Relaxed crystal structures

Mn2FeReO6 (P21/c), relaxed in r2SCAN+U:
{"group": "P2_1/n", "cell": {"a": 5.214, "b": 5.348, "c": 7.73, "beta": 90.37}, "sites": [["Mn", "4e", 0.9912, 0.0487, 0.2463], ["Fe", "2c", 0, 0.5, 0], ["Re", "2b", 0.5, 0, 0], ["O", "4e", 0.123, 0.4287, 0.2706], ["O", "4e", 0.6698, 0.2977, 0.0753], ["O", "4e", 0.6897, 0.3182, 0.4417]]}

Mn2ScOsO6 (R3), relaxed in r2SCAN+U:
{"group": "R3", "cell": {"a": 5.293, "c": 14.011}, "sites": [["Mn", "3a", 0, 0, 0], ["Mn", "3a", 0, 0, 0.5034], ["Sc", "3a", 0, 0, 0.7204], ["Os", "3a", 0, 0, 0.2147], ["O", "9b", 0.0418, 0.7084, 0.2874], ["O", "9b", 0.0547, 0.3615, 0.7919]]}

Mn2CrRuO6 (R3), relaxed in r2SCAN+U:
{"group": "R3", "cell": {"a": 5.171, "c": 13.587}, "sites": [["Mn", "3a", 0, 0, 0], ["Mn", "3a", 0, 0, 0.4968], ["Cr", "3a", 0, 0, 0.7097], ["Ru", "3a", 0, 0, 0.2093], ["O", "9b", 0.0469, 0.7022, 0.2844], ["O", "9b", 0.0525, 0.3487, 0.784]]}

Mn2CrTcO6 (P1), relaxed in r2SCAN+U:
{"group": "P1", "cell": {"a": 5.094, "b": 5.098, "c": 5.441, "alpha": 62.6, "beta": 63.77, "gamma": 61.27}, "sites": [["Mn", "1a", 0, 0, 0], ["Mn", "1a", 0.4922, 0.4798, 0.539], ["Cr", "1a", 0.7968, 0.7856, 0.6261], ["Tc", "1a", 0.2867, 0.2827, 0.1368], ["O", "1a", 0.0517, 0.6598, 0.8689], ["O", "1a", 0.191, 0.556, 0.363], ["O", "1a", 0.42, 0.0794, 0.8241], ["O", "1a", 0.564, 0.8805, 0.3571], ["O", "1a", 0.6667, 0.4146, 0.837], ["O", "1a", 0.9121, 0.1624, 0.3572]]}

Mn2CrReO6 (R3), relaxed in r2SCAN+U:
{"group": "R3", "cell": {"a": 5.213, "c": 13.705}, "sites": [["Mn", "3a", 0, 0, 0], ["Mn", "3a", 0, 0, 0.4981], ["Cr", "3a", 0, 0, 0.718], ["Re", "3a", 0, 0, 0.2174], ["O", "9b", 0.052, 0.7153, 0.2948], ["O", "9b", 0.0582, 0.349, 0.794]]}

Mn2ScRuO6 (R3), relaxed in r2SCAN+U:
{"group": "R3", "cell": {"a": 5.248, "c": 14.015}, "sites": [["Mn", "3a", 0, 0, 0], ["Mn", "3a", 0, 0, 0.5041], ["Sc", "3a", 0, 0, 0.7162], ["Ru", "3a", 0, 0, 0.209], ["O", "9b", 0.0367, 0.6992, 0.2797], ["O", "9b", 0.05, 0.3652, 0.7842]]}

Mn2AlOsO6 (R3), relaxed in r2SCAN+U:
{"group": "R3", "cell": {"a": 5.16, "c": 13.332}, "sites": [["Mn", "3a", 0, 0, 0], ["Mn", "3a", 0, 0, 0.4972], ["Al", "3a", 0, 0, 0.7205], ["Os", "3a", 0, 0, 0.2183], ["O", "9b", 0.0628, 0.715, 0.2963], ["O", "9b", 0.0589, 0.3374, 0.7932]]}

MgMn2ReO6 (R3), relaxed in r2SCAN+U:
{"group": "R3", "cell": {"a": 5.207, "c": 14.113}, "sites": [["Mn", "3a", 0, 0, 0], ["Mg", "3a", 0, 0, 0.5086], ["Mn", "3a", 0, 0, 0.7215], ["Re", "3a", 0, 0, 0.2073], ["O", "9b", 0.0375, 0.705, 0.2748], ["O", "9b", 0.0413, 0.3756, 0.785]]}

Mn2TiRuO6 (R3), relaxed in r2SCAN+U:
{"group": "R3", "cell": {"a": 5.204, "c": 13.719}, "sites": [["Mn", "3a", 0, 0, 0], ["Mn", "3a", 0, 0, 0.5046], ["Ti", "3a", 0, 0, 0.7199], ["Ru", "3a", 0, 0, 0.2151], ["O", "9b", 0.0535, 0.7068, 0.291], ["O", "9b", 0.0531, 0.3406, 0.79]]}

Mn2AlOsO6 (R3), relaxed in r2SCAN+U:
{"group": "R3", "cell": {"a": 5.096, "c": 14.134}, "sites": [["Mn", "3a", 0, 0, 0.36], ["Mn", "3a", 0, 0, 0.6344], ["Os", "3a", 0, 0, 0.1534], ["Al", "3a", 0, 0, 0.8411], ["O", "9b", 0.3256, 0.0306, 0.239], ["O", "9b", 0.6912, 0.9799, 0.754]]}

Mn2AlOsO6 (P21/c), relaxed in r2SCAN+U:
{"group": "P2_1/n", "cell": {"a": 5.123, "b": 5.26, "c": 7.406, "beta": 90.05}, "sites": [["Mn", "4e", 0.9884, 0.0491, 0.2527], ["Al", "2c", 0, 0.5, 0], ["Os", "2b", 0.5, 0, 0], ["O", "4e", 0.1127, 0.4536, 0.2464], ["O", "4e", 0.695, 0.3105, 0.0569], ["O", "4e", 0.6846, 0.3017, 0.4399]]}
